Relaxed structures: Y3Ta on amorphous SiO2

The learned potential PET-MAD made the oxide and the electrode by melting and quenching. DFT then relaxed the atoms toward forces of 0.1 eV/Å.

A periodic stack of oxide and electrode (O68Si34Ta10Y31), relaxed in r2SCAN:
143
Lattice="10.5 0 0 0 10.5 0 0 0 25.5606" pbc="T T T"
O 3.515 7.851 0.25
O 8.238 3.325 0.33
Si 1.94 7.438 0.323
O 1.555 5.854 0.37
O 6.131 7.958 0.42
O 8.55 9.129 0.443
Si 2.503 2.639 0.702
Si 4.753 8.806 0.687
O 6.17 1.701 1.051
Si 7.526 8.151 1.223
Si 7.562 2.413 1.502
O 8.297 6.731 1.544
O 1.697 1.558 1.595
O 1.324 8.289 1.554
O 3.133 3.744 1.696
O 8.566 1.243 2.051
O 4.644 9.194 2.263
O 7.137 3.455 2.678
O 7.1 8.633 2.72
Si 1.123 8.964 3.02
O 10.102 9.598 2.98
Si 8.455 6.301 3.081
Si 1.602 1.326 3.199
Si 9.332 0.522 3.3
Si 3.18 3.856 3.296
O 2.041 10.267 3.412
O 9.52 5.085 3.502
Si 5.653 8.828 3.495
O 0.078 1.505 3.731
O 2.395 5.209 3.7
O 4.707 3.954 3.765
O 2.503 2.485 3.925
Si 6.133 3.21 3.935
O 7.072 5.949 3.864
O 6.005 1.644 4.123
O 1.6 7.782 4.059
O 9.234 7.319 4.169
O 4.929 7.563 4.221
O 8.355 0.386 4.59
O 5.947 9.794 4.712
Si 2.059 6.385 4.752
Si 9.775 5.953 4.899
Si 6.687 0.647 5.297
O 6.729 3.84 5.327
Si 7.059 5.415 5.414
O 0.716 5.878 5.582
O 3.254 6.448 5.836
Si 4.718 7.239 5.807
O 8.623 5.513 6.008
O 5.969 6.247 6.244
Y 9.324 0.646 6.762
O 4.591 8.403 6.846
Y 2.438 2.258 7.527
Y 6.495 2.124 7.922
Y 9.787 4.284 7.879
Y 4.862 9.437 8.626
Y 2.684 5.965 8.859
Ta 0.054 1.529 9.257
Y 1.078 9.236 9.264
Y 6.949 6.38 9.473
Y 8.236 10.054 9.969
Ta 1.232 3.581 10.099
Y 4.699 3.861 10.45
Y 2.959 1.121 10.541
Y 8.318 3.125 10.801
Y 10.188 6.494 10.889
Y 4.742 7.124 11.911
Ta 0.266 1.502 12.022
Y 5.666 0.316 12.119
Ta 10.135 9.397 12.238
Ta 7.59 5.645 12.38
Ta 7.614 8.183 12.468
Y 1.97 4.656 12.776
Y 2.397 9.075 12.92
Ta 8.366 0.497 13.286
Y 5.777 3.852 13.711
Y 3.09 1.797 13.936
Y 9.36 3.459 13.995
Y 9.976 6.979 14.348
Ta 5.237 8.885 14.598
Ta 6.675 6.703 14.727
Y 0.194 0.178 15.13
Y 3.168 6.715 15.407
Ta 7.885 9.178 15.432
Y 6.134 1.25 15.49
Y 1.298 3.556 16.321
Y 8.166 4.887 16.66
Y 3.139 10.123 16.742
Y 4.896 4.092 17.159
Y 8.586 1.31 17.421
Y 9.965 8.244 17.542
Y 5.897 7.796 17.611
O 3.007 10.489 19.056
Si 4.162 9.242 19.457
O 7.672 0.631 19.614
O 4.451 4.583 19.609
O 5.622 6.96 19.674
O 9.699 9.203 19.744
O 2.817 2.505 19.783
O 5.348 10.297 20.053
Si 2.55 0.981 20.245
O 5.477 2.411 20.218
Si 6.251 1.036 20.438
Si 4.102 3.234 20.466
Si 8.312 9.86 20.459
O 1.017 0.623 20.584
Si 5.048 5.826 20.577
O 3.512 8.797 20.959
Si 0.101 9.892 21.006
O 7.272 8.81 21.082
O 9.246 0.015 21.647
O 3.432 0.779 21.61
O 6.145 5.089 21.614
O 3.75 6.099 21.581
O 6.903 1.087 21.929
O 3.673 3.559 21.988
O 0.722 8.778 21.978
Si 3.754 9.783 22.224
Si 6.613 8.648 22.584
Si 3.476 4.992 22.748
O 5.278 9.578 22.775
O 6.108 7.198 22.973
Si 6.14 5.608 23.173
O 8.226 3 23.274
Si 7.295 1.678 23.379
O 2.014 5.102 23.43
O 2.64 9.676 23.427
O 7.901 8.875 23.531
Si 1.131 9.076 23.534
O 4.705 5.144 23.823
O 5.846 1.891 24.07
O 7.377 5.217 24.141
O 10.383 9.906 24.19
O 8.121 0.734 24.411
O 9.99 4.76 24.441
Si 8.501 4.083 24.468
O 1.24 7.784 24.463
Si 8.788 9.778 24.525
Si 1.098 4.802 24.75
O 1.462 3.314 25.252
Si 5.165 1.297 25.411
O 4.898 10.197 25.436
O 3.707 1.968 25.458

A periodic stack of oxide and electrode (O68Si34Ta10Y31), relaxed in r2SCAN:
143
Lattice="10.5 0 0 0 10.5 0 0 0 26.8756" pbc="T T T"
O 1.058 6.074 0.263
O 2.554 3.909 0.67
O 5.304 9.059 0.808
Si 6.729 8.324 0.901
O 7.891 9.403 1.197
Si 4.226 10.183 1.212
O 9.992 7.939 1.335
Si 0.398 6.634 1.636
O 2.978 9.335 1.827
O 10.098 0.095 2.008
Si 9.26 9.212 2.04
O 1.705 1.741 2.056
Si 2.476 3.19 2.139
O 6.661 7.202 2.101
O 4.97 0.729 2.179
O 10.057 5.417 2.315
O 1.546 7.193 2.647
Si 0.326 1.292 2.819
O 3.913 2.972 2.834
O 4.13 7.097 2.766
O 9.977 2.692 2.918
Si 2.85 8.095 2.858
O 1.632 4.13 3.154
Si 0.013 4.197 3.313
Si 5.603 7.479 3.293
Si 4.769 1.724 3.433
O 8.884 8.852 3.562
O 5.739 9.093 3.726
O 6.135 2.304 4.051
O 0.682 0.668 4.289
O 2.86 8.783 4.322
O 3.906 0.857 4.538
O 10.123 4.569 4.814
O 5.831 7.046 4.878
O 7.514 4.426 5.039
Si 8.907 8.395 5.106
O 8.862 6.802 5.194
Si 3.452 9.979 5.232
Si 7.009 2.886 5.324
Si 6.003 8.655 5.303
O 8.404 1.996 5.468
Si 8.842 5.215 5.615
O 10.243 9.083 5.742
Si 0.626 10.46 5.746
O 7.504 8.956 5.811
O 4.735 9.354 6.12
O 2.197 10.239 6.252
O 6.17 2.706 6.674
O 10.477 0.941 6.844
Si 8.92 1.637 7.011
O 9.028 5.077 7.18
Y 3.185 5.771 8.23
Y 6.498 1.628 8.481
Y 3.663 9.374 8.77
Y 9.576 4.214 9.02
Y 9.794 0.681 9.404
Y 6.826 8.324 9.802
Y 2.733 2.218 9.85
Y 0.773 7.518 10.065
Y 5.582 4.483 10.424
Ta 2.364 4.82 10.865
Ta 3.718 7.19 10.925
Ta 7.913 2.576 11.474
Y 5.438 0.843 11.579
Y 8.399 5.759 12.12
Y 0.152 2.78 12.15
Y 9.003 9.625 12.179
Y 2.27 9.817 12.2
Ta 3.425 3.246 12.976
Ta 4.518 5.717 13.046
Y 6.072 8.349 13.144
Y 1.5 6.381 13.215
Ta 6.194 3.551 13.372
Y 8.215 1.291 14.434
Ta 8.628 4.306 14.722
Y 9.553 7.621 15.01
Y 4.645 1.119 15.193
Y 1.059 3.718 15.176
Ta 6.56 6.175 15.291
Y 3.695 7.919 15.36
Y 1.195 0.069 15.512
Ta 3.968 4.607 15.453
Ta 6.583 3.517 16.198
Y 7.076 9.132 16.584
Y 1.642 6.291 17.231
Y 9.292 2.273 17.435
Y 8.534 5.783 17.449
Y 2.829 2.621 17.732
Y 5.095 5.595 18.18
Y 10.296 9.155 18.327
Y 3.702 9.545 18.411
Y 5.941 1.441 18.575
O 10.096 3.211 19.571
O 5.195 10.117 20.091
O 2.103 2.568 20.162
Si 3.792 2.375 20.51
Si 0.591 2.281 20.6
O 5.619 5.608 20.598
O 0.146 0.713 20.736
O 10.149 8.521 20.685
Si 9.758 4.254 20.867
O 8.149 4.321 20.988
O 10.321 5.785 21.06
O 7.96 6.886 21.258
Si 7.107 5.506 21.375
Si 9.564 7.161 21.481
O 3.668 1.123 21.611
O 4.129 3.59 21.621
Si 4.722 10.387 21.604
Si 10.423 9.891 21.654
O 0.113 3.256 21.848
Si 4.848 4.941 21.998
O 3.858 9.122 22.219
O 1.228 9.611 22.534
O 9.017 9.94 22.467
O 5.94 0.266 22.654
O 6.338 5.005 22.74
O 3.804 5.791 22.85
O 9.731 7.563 23.063
Si 2.604 9.126 23.252
Si 8.804 8.797 23.647
O 7.346 8.118 23.81
O 2.406 7.653 23.891
O 10.18 1.692 24.002
Si 6.032 0.575 24.249
Si 3.494 6.512 24.264
O 2.919 10.096 24.479
O 7.518 1.16 24.659
O 4.759 1.502 24.699
O 4.899 7.193 24.74
O 9.239 9.697 24.941
Si 9.101 0.85 24.966
Si 6.199 8.122 24.976
O 5.793 9.686 25.063
Si 3.365 0.887 25.317
O 2.075 1.857 25.301
Si 0.518 2.297 25.325
O 2.868 5.47 25.348
O 0.667 3.889 25.662
O 9.879 1.512 26.287
O 6.93 7.624 26.335
Si 1.8 4.825 26.413
O 3.655 0.497 26.839

A periodic stack of oxide and electrode (O68Si34Ta10Y31), relaxed in r2SCAN:
143
Lattice="10.5 0 0 0 10.5 0 0 0 26.3552" pbc="T T T"
O 10.438 9.245 0.006
Si 2.723 4.73 0.203
O 0.495 1.273 0.476
O 1.151 4.827 0.665
Si 0.094 6.061 0.874
Si 1.252 8.794 0.858
O 6.32 8.183 1.011
O 3.652 3.919 1.283
Si 3.899 2.296 1.372
O 0.995 7.308 1.371
Si 1.145 0.983 1.937
O 9.461 5.884 2.015
O 1.387 9.878 2.049
O 2.56 1.723 2.065
O 5.178 1.763 2.225
Si 6.632 8.678 2.501
O 6.993 10.28 2.476
O 0.125 1.548 3.054
O 7.819 7.743 3.11
Si 6.246 1.031 3.237
O 5.205 8.562 3.306
Si 9.026 6.667 3.387
O 7.213 2.12 3.903
O 10.328 7.442 3.985
O 3.19 10.37 4.191
O 8.549 5.505 4.412
Si 4.57 9.521 4.447
O 5.605 0.286 4.569
Si 10.471 1.904 4.62
O 3.554 2.468 4.892
O 10.328 3.506 4.917
Si 2.847 1.04 5.271
O 9.182 1.19 5.333
O 3.883 5.032 5.287
O 1.255 1.282 5.372
Si 8.913 4.277 5.431
Si 7.718 2.141 5.537
Si 0.525 7.502 5.46
O 1.854 8.433 5.606
O 1.214 5.986 5.696
O 4.423 8.72 5.827
Si 3.915 3.56 6.019
Si 2.666 5.591 6.252
O 9.901 7.915 6.508
O 3.373 0.711 6.752
Si 3.055 8.452 6.79
O 9.108 4.921 6.937
O 2.562 4.075 7.001
O 5.014 3.148 7.114
O 3.29 6.77 7.163
Y 9.065 0.272 7.64
Y 5.433 0.615 7.672
Y 7.242 3.696 7.957
Y 0.252 3.633 8.167
Y 9.139 6.976 8.244
Y 2.128 0.047 8.58
Y 3.725 3.466 9.243
Y 4.36 7.519 9.246
Ta 9.104 2.139 10.12
Y 7.159 9.204 10.477
Ta 3.822 0.725 10.823
Ta 1.31 2.118 10.804
Y 10.466 9.595 10.81
Y 7.848 5.252 10.966
Y 6.416 2.103 11.123
Y 1.089 5.539 11.121
Y 4.494 5.426 12.026
Ta 3.461 2.881 12.255
Y 3.05 8.493 12.379
Ta 9.491 7.482 12.714
Y 9.593 3.192 12.935
Y 6.568 7.524 13.549
Y 8.585 10.443 13.61
Y 1.613 0.78 13.841
Y 5.13 0.585 13.886
Y 1.928 4.544 14.405
Y 6.234 3.807 14.479
Ta 0.954 7.961 14.538
Ta 9.559 5.79 14.75
Ta 8.89 8.22 15.602
Ta 3.317 9.387 15.557
Y 3.999 6.568 15.867
Ta 6.115 8.887 16.119
Y 9.708 3.285 16.215
Y 3.633 1.827 16.872
Y 7.213 6.126 16.971
Y 7.036 1.11 17.122
Y 0.888 9.966 17.194
Y 0.479 6.681 17.356
Si 9.882 1.396 18.269
Y 4.367 9.184 18.387
O 4.948 1.194 18.725
Y 8.528 9.242 18.789
O 0.285 8.428 19.127
O 7.348 0.549 19.466
O 9.712 2.228 19.752
Si 5.875 0.835 20.004
O 5.27 9.827 20.489
O 0.235 6.279 20.595
Si 0.247 7.913 20.644
O 1.087 3.817 20.875
Si 10.388 2.693 21.079
O 9.236 8.43 21.146
O 5.802 1.749 21.362
Si 1.082 5.269 21.567
O 1.436 8.324 21.694
O 2.533 5.959 21.814
O 0.579 1.515 21.989
O 9.247 3.41 22.027
O 4.104 8.068 21.98
Si 5.301 9.135 21.973
O 6.746 8.396 22.166
Si 2.66 7.474 22.398
Si 8.342 8.472 22.525
Si 5.634 1.405 22.942
O 0.372 5.172 23.029
O 5.04 10.366 22.998
O 8.603 9.885 23.245
Si 9.759 4.042 23.429
O 8.856 7.267 23.459
Si 0.871 1.598 23.577
O 4.774 2.526 23.715
O 7.009 1.331 23.792
O 2.434 1.713 23.905
O 2.544 7.473 24.007
O 0.021 2.845 24.219
O 0.443 0.257 24.346
O 8.59 4.769 24.268
Si 7.775 0.086 24.458
Si 3.538 2.498 24.76
Si 8.636 6.319 24.765
O 2.918 3.944 25.144
O 6.865 9.436 25.113
O 4.848 7.904 25.166
O 7.226 6.78 25.394
Si 3.298 7.589 25.439
O 8.721 0.65 25.629
Si 10.268 0.252 25.805
O 9.853 6.408 25.826
Si 6.326 8.074 25.774
O 3.993 1.791 26.166
O 3.249 6.228 26.303
O 2.591 8.776 26.291

A periodic stack of oxide and electrode (O68Si34Ta10Y31), relaxed in r2SCAN:
143
Lattice="10.5 0 0 0 10.5 0 0 0 26.0557" pbc="T T T"
Si 1.482 2.149 0.025
Si 8.484 8.786 0.151
O 6.084 4.498 0.413
Si 7.476 3.673 0.453
O 3.508 8.426 0.713
O 2.883 2.044 0.785
O 0.319 2.843 0.923
Si 4.627 4.988 0.926
O 8.707 4.443 1.18
O 7.267 2.298 1.274
O 4.75 6.361 1.746
O 8.148 8.708 1.732
Si 10.128 3.999 1.831
O 0.648 5.244 1.825
O 4.017 3.966 2.014
Si 3.742 7.56 2.091
Si 3.639 2.409 2.152
O 4.995 1.534 2.282
O 2.333 7.03 2.643
Si 6.467 2.096 2.655
O 10.318 7.609 2.659
Si 0.877 6.425 2.898
Si 8.963 8.357 3.095
O 4.448 8.394 3.262
O 2.696 2.179 3.417
O 9.91 3.633 3.417
O 6.351 3.511 3.49
O 7.292 1.071 3.602
O 9.398 9.675 3.907
O 8.059 7.444 4.091
O 0.712 0.951 4.403
O 0.634 5.774 4.371
Si 1.913 1.946 4.799
Si 0.067 4.303 4.775
Si 4.374 8.378 4.873
O 4.881 2.153 5.07
Si 5.907 3.412 5.065
Si 10.173 10.446 5.098
Si 7.437 1.119 5.211
O 1.277 3.355 5.287
O 4.081 9.904 5.272
O 3.22 7.447 5.501
O 5.821 7.893 5.512
Si 7.417 7.503 5.576
O 8.96 0.9 5.747
O 7.244 2.675 5.775
O 5.332 4.641 5.837
O 6.3 0.226 5.894
Si 4.503 0.832 5.93
O 2.791 1.321 6.02
O 9.539 4.377 6.039
O 0.372 9.612 6.259
O 7.553 6.078 6.358
O 8.03 8.595 6.595
Si 2.973 7.409 7.19
Si 8.942 5.489 7.327
O 4.617 0.745 7.584
Y 8.828 2.615 7.605
Y 6.108 9.333 7.743
Y 5.656 5.437 7.768
Y 9.949 8.406 7.762
Y 2.447 0.23 8.141
Y 1.105 5.368 8.866
Y 5.697 1.837 9.33
Y 3.561 7.643 9.728
Y 8.379 4.842 10.197
Y 8.309 10.39 10.344
Y 0.21 1.952 10.536
Y 3.217 3.25 11.073
Y 0.943 9.127 11.119
Ta 3.928 0.053 11.198
Y 6.207 8.21 11.333
Y 7.516 2.225 12.538
Y 5.572 5.106 12.564
Y 2.321 6.564 12.784
Y 9.065 7.44 12.84
Ta 1.906 0.84 12.916
Ta 9.588 10.421 13.162
Y 0.49 3.571 13.301
Ta 4.47 1.444 13.424
Ta 3.814 9.214 13.622
Ta 6.735 9.973 13.852
Ta 5.864 7.462 14.489
Ta 0.984 8.908 14.608
Y 8.42 4.889 14.851
Y 3.438 4.117 14.989
Y 6.148 2.091 15.728
Ta 0.695 6.292 15.69
Ta 3.213 7.151 15.683
Y 9.493 1.29 15.814
Y 2.379 1.09 15.905
Y 8.518 8.321 15.984
Si 0.669 3.659 16.242
Y 5.059 9.451 16.613
Y 5.906 5.596 17.132
Y 1.304 8.574 17.667
Y 2.44 5.019 18.136
Y 9.502 4.981 18.255
Y 4.077 2.174 18.89
O 7.381 5.218 18.9
O 5.036 4.12 19.264
O 2.164 2.799 19.616
O 0.782 4.96 19.745
Si 6.482 4.378 19.945
O 9.828 2.939 20.068
O 7.189 2.904 20.26
Si 0.897 3.465 20.367
Si 8.568 2.423 20.979
O 8.781 0.827 21.21
O 6.331 5.271 21.311
O 10.32 9.067 21.347
O 8.44 6.897 21.368
O 1.065 3.219 21.968
Si 7.201 6.246 22.246
Si 9.422 7.92 22.15
Si 9.499 10.276 22.191
O 8.496 3.055 22.448
O 6.401 7.486 22.912
O 8.52 9.132 22.851
O 10.227 7.038 23.232
O 10.301 0.452 23.434
O 2.219 4.997 23.437
Si 1.131 3.798 23.468
O 7.816 5.393 23.471
Si 8.601 4.008 23.732
O 10.167 4.288 23.954
O 3.038 7.316 24.316
Si 6.124 8.195 24.34
O 4.815 9.224 24.35
O 1.661 2.803 24.613
O 0.782 8.823 24.714
Si 2.514 5.862 24.763
Si 0.102 7.354 24.792
Si 0.115 10.277 24.912
O 7.928 3.297 25.003
O 7.235 8.903 25.222
O 5.383 7.122 25.332
Si 4.05 8.109 25.28
O 1.068 6.228 25.412
O 9.306 7.455 25.749
O 1.136 0.626 25.763
O 3.512 5.115 25.786
O 9.318 10.124 25.858

A periodic stack of oxide and electrode (O68Si34Ta10Y31), relaxed in r2SCAN:
143
Lattice="10.5 0 0 0 10.5 0 0 0 25.7303" pbc="T T T"
O 1.635 2.195 0.301
Si 0.971 6.416 0.255
Si 0.636 3.482 0.504
O 7.546 10.079 0.692
O 4.989 8.308 0.783
O 1.092 4.956 0.956
O 1.248 10.17 0.992
Si 5.659 5.362 1.434
O 0.826 7.588 1.386
O 6.95 6.402 1.572
O 10.076 3.02 1.65
O 4.325 6.148 1.953
Si 1.481 8.928 2.008
Si 4.438 7.772 2.188
Si 7.918 10.078 2.253
O 9.36 0.333 2.421
O 3.002 8.524 2.496
O 6.292 4.373 2.607
O 8.992 5.111 2.73
Si 7.464 5.511 2.861
O 8.022 8.576 2.868
Si 9.825 3.785 3.047
O 6.755 0.274 3.137
O 5.425 8.141 3.435
O 0.848 9.495 3.446
Si 10.441 0.379 3.628
O 0.729 4.216 3.716
O 0.976 1.612 3.794
Si 6.985 7.96 3.976
O 9.024 2.858 4.092
O 4.783 1.615 4.151
O 7.257 6.378 4.194
Si 6.077 0.769 4.526
O 3.008 3.236 4.522
Si 1.425 3.025 4.584
O 9.497 0.414 4.98
O 7.129 1.694 5.299
Si 8.705 1.87 5.347
Si 3.842 2.129 5.384
O 7.381 8.648 5.376
Y 2.595 9.295 5.429
O 5.503 10.221 5.655
O 2.889 0.907 5.934
O 1.013 3.223 6.112
O 4.572 2.621 6.724
Si 6.37 9.14 6.731
Y 9.541 9.087 6.733
O 9.157 2.301 6.786
Y 1.078 5.498 6.833
O 7.619 10.097 7.381
Y 0.701 1.65 7.734
Y 4.475 7.19 7.904
Y 4.238 0.436 8.025
Ta 1.714 8.379 8.088
Y 8.069 3.32 8.455
Y 3.982 3.767 8.528
Si 7.862 0.19 9.161
Y 9.363 6.703 9.19
Ta 2.01 6.184 9.539
Ta 0.235 4.129 9.975
Y 0.052 9.586 10.305
Ta 9.482 1.733 10.665
Y 6.237 5.662 10.682
Y 2.486 1.633 10.853
Y 6.142 1.951 10.942
Y 3.424 8.628 10.879
Y 7.328 9.09 11.629
Ta 8.594 4.131 11.659
Y 3.189 5.069 12.069
Y 0.187 6.638 12.297
Ta 0.558 3.322 12.495
Ta 0.733 0.651 12.995
Y 8.257 1.51 13.6
Y 4.661 0.275 13.701
Y 5.295 7.258 13.73
Ta 9.513 9.168 13.815
Y 5.909 3.98 14.035
Ta 8.193 6.668 14.067
Y 2.062 8.745 14.169
Y 2.724 2.665 14.737
Ta 3.017 5.782 14.971
Y 10.204 4.326 15.159
Y 7.276 9.277 15.688
Y 0.025 0.664 15.985
Y 0.026 7.315 16.417
Y 6.139 5.995 16.654
Y 3.404 8.142 16.975
Y 7.53 2.809 17.086
Y 2.42 4.823 17.627
Si 10.262 3.706 17.845
O 7.038 4.774 18.254
O 1.792 7.008 18.27
O 1.172 2.977 18.731
O 9.245 3.89 19.259
Si 7.979 4.86 19.568
Si 1.89 7.051 19.876
O 2.321 0.818 20.01
O 8.463 6.364 20.019
Si 1.29 2.114 20.094
O 2.774 5.664 20.237
O 2.561 8.524 20.213
O 9.346 8.869 20.237
O 10.34 1.324 20.278
O 0.494 6.848 20.645
O 7.064 4.26 20.77
Si 9.817 10.347 20.841
Si 9.459 7.342 20.851
Si 2.213 9.966 20.917
O 1.915 3.246 21.183
O 4.473 3.876 21.387
Si 2.963 4.505 21.42
O 8.441 0.23 21.597
O 0.709 9.871 21.566
Si 6.036 3.625 21.816
O 6.452 2.041 22.002
O 3.175 10.194 22.198
O 9.166 7.187 22.453
Si 7.775 1.3 22.587
O 2.754 5.395 22.798
O 8.924 2.391 22.987
O 6.249 4.343 23.234
O 2.153 8.063 23.252
Si 2.597 9.616 23.593
Si 2.931 6.704 23.747
O 7.498 0.524 23.986
O 4.484 7.112 24.023
Si 9.005 7.088 24.068
O 1.474 0.11 24.205
O 6.321 8.827 24.375
O 7.83 6.021 24.457
Si 9.214 2.616 24.56
Si 6.967 4.648 24.628
O 8.812 8.628 24.591
O 3.782 9.575 24.682
O 10.415 3.676 24.79
O 10.321 6.567 24.87
Si 4.889 8.421 24.91
Si 7.598 9.667 24.862
O 7.875 3.374 25.14
O 9.85 1.227 25.25
O 2.398 6.492 25.251
Si 0.919 0.785 25.564
O 5.704 4.788 25.672

A periodic stack of oxide and electrode (O68Si34Ta10Y31), relaxed in r2SCAN:
143
Lattice="10.5 0 0 0 10.5 0 0 0 24.1518" pbc="T T T"
O 5.418 9.632 0.383
O 9.153 2.749 0.549
Si 4.167 0.182 0.584
Si 6.719 4.991 0.575
O 8.005 9.868 0.551
Si 3.938 6.089 0.726
O 3.015 4.774 1.017
O 2.911 9.787 1.066
O 0.655 5.686 1.214
O 5.428 5.717 1.151
Si 0.301 7.265 1.213
O 1.068 2.964 1.314
O 4.344 1.399 1.633
Si 1.582 4.462 1.741
O 7.857 4.999 1.734
O 3.506 7.274 1.709
O 9.247 7.304 1.663
O 9.981 0.604 1.798
Si 10.147 2.255 1.758
Si 8.462 10.492 1.991
O 1.187 8.179 2.232
Si 2.755 8.617 2.167
O 7.597 1.292 2.403
Si 8.363 6.274 2.571
O 6.035 3.26 2.728
Si 4.716 2.288 2.912
O 7.097 7.119 3.143
O 9.799 2.806 3.222
O 8.134 9.501 3.235
O 1.512 4.505 3.365
O 3.544 3.13 3.531
O 3.462 9.181 3.514
Si 6.918 2.149 3.575
O 9.232 5.811 3.863
O 5.515 1.375 4.065
Si 7.335 8.396 4.115
Si 2.547 3.968 4.503
O 5.869 8.802 4.738
Si 9.621 2.36 4.85
O 7.836 2.596 4.816
Si 4.236 9.085 4.946
O 0.748 7.027 5.029
O 3.094 5.404 5.099
Si 9.648 6.688 5.17
O 8.468 7.907 5.247
O 2.271 2.947 5.724
O 3.393 7.843 5.701
Si 2.183 6.625 5.864
O 3.923 10.289 5.974
O 9.328 5.933 6.579
Y 4.068 1.921 6.896
Y 8.035 3.925 6.861
Y 0.623 2.232 7.246
Y 4.477 5.755 7.56
Y 2.424 9.259 7.564
Y 8.151 7.541 7.899
Y 0.641 5.709 8.099
Y 6.991 0.447 8.332
Ta 9.784 10.128 8.613
Ta 5.959 3.567 9.087
Ta 0.159 8.055 9.718
Ta 4.829 1.475 10.185
Y 8.917 2.32 10.199
Y 3 3.855 10.226
Y 1.551 0.482 10.365
Y 4.471 9.212 10.461
Y 9.073 5.39 10.681
Y 5.84 6.273 10.846
Y 8.207 8.89 11.249
Ta 5.739 3.516 11.888
Y 1.952 7.129 11.929
Y 7.008 0.93 12.783
Y 3.549 1.559 12.982
Ta 9.298 6.663 13.306
Ta 8.067 3.808 13.448
Y 0.532 3.546 13.662
Y 4.871 8.845 13.888
Y 0.577 9.677 13.876
Ta 6.745 5.964 13.996
Y 3.67 5.24 14.109
Ta 0.828 6.646 14.817
Y 5.754 3.039 15.305
Y 8.05 8.47 15.442
Ta 2.811 7.964 15.717
Y 8.89 1.387 15.884
Y 8.942 5.238 16.105
Y 2.28 1.172 16.216
Y 5.407 6.635 16.797
Y 2.042 5.285 17.128
Y 0.378 8.44 17.311
O 7.149 1.096 17.496
Y 5.44 10.037 17.506
Si 7.808 7.932 18.244
O 9.396 1.831 18.399
O 1.8 1.857 18.668
O 6.672 6.613 18.808
Si 7.809 1.56 18.891
O 4.494 2.442 19.145
Si 0.235 1.916 19.315
O 7.085 2.949 19.337
O 1.49 5.527 19.495
O 5.695 9.783 19.646
Si 3.078 1.981 19.777
O 7.986 8.491 19.876
Si 5.651 3.22 20.031
O 5.347 4.801 20.025
O 0.093 3.343 20.105
O 7.853 0.596 20.178
O 0.251 0.689 20.348
Si 6.385 6.038 20.293
Si 7.049 9.677 20.499
O 3.296 0.661 20.639
Si 1.344 4.233 20.586
O 2.596 3.228 20.709
Si 1.718 6.552 20.829
O 3.259 6.901 20.803
O 7.714 5.403 20.98
O 0.826 7.837 21.173
O 5.716 7.081 21.35
O 5.559 2.669 21.555
O 1.358 5.278 21.828
Si 0.243 0.438 21.952
Si 4.26 7.422 21.961
O 3.948 8.997 22.112
Si 3.216 10.429 22.08
O 6.914 9.558 22.161
O 8.029 2.611 22.268
O 9.119 7.143 22.266
O 9.765 9.694 22.293
Si 8.447 5.709 22.395
Si 10.312 8.168 22.442
O 1.649 10.318 22.409
O 10.485 1.885 22.64
Si 6.528 2.541 22.845
O 9.526 4.542 22.782
Si 9.352 2.957 23.117
O 3.818 0.821 23.28
O 3.932 6.617 23.331
O 7.339 5.893 23.538
O 6.44 1.166 23.618
Si 6.75 10.095 23.686
O 0.515 7.887 23.873
O 6.257 3.634 23.991
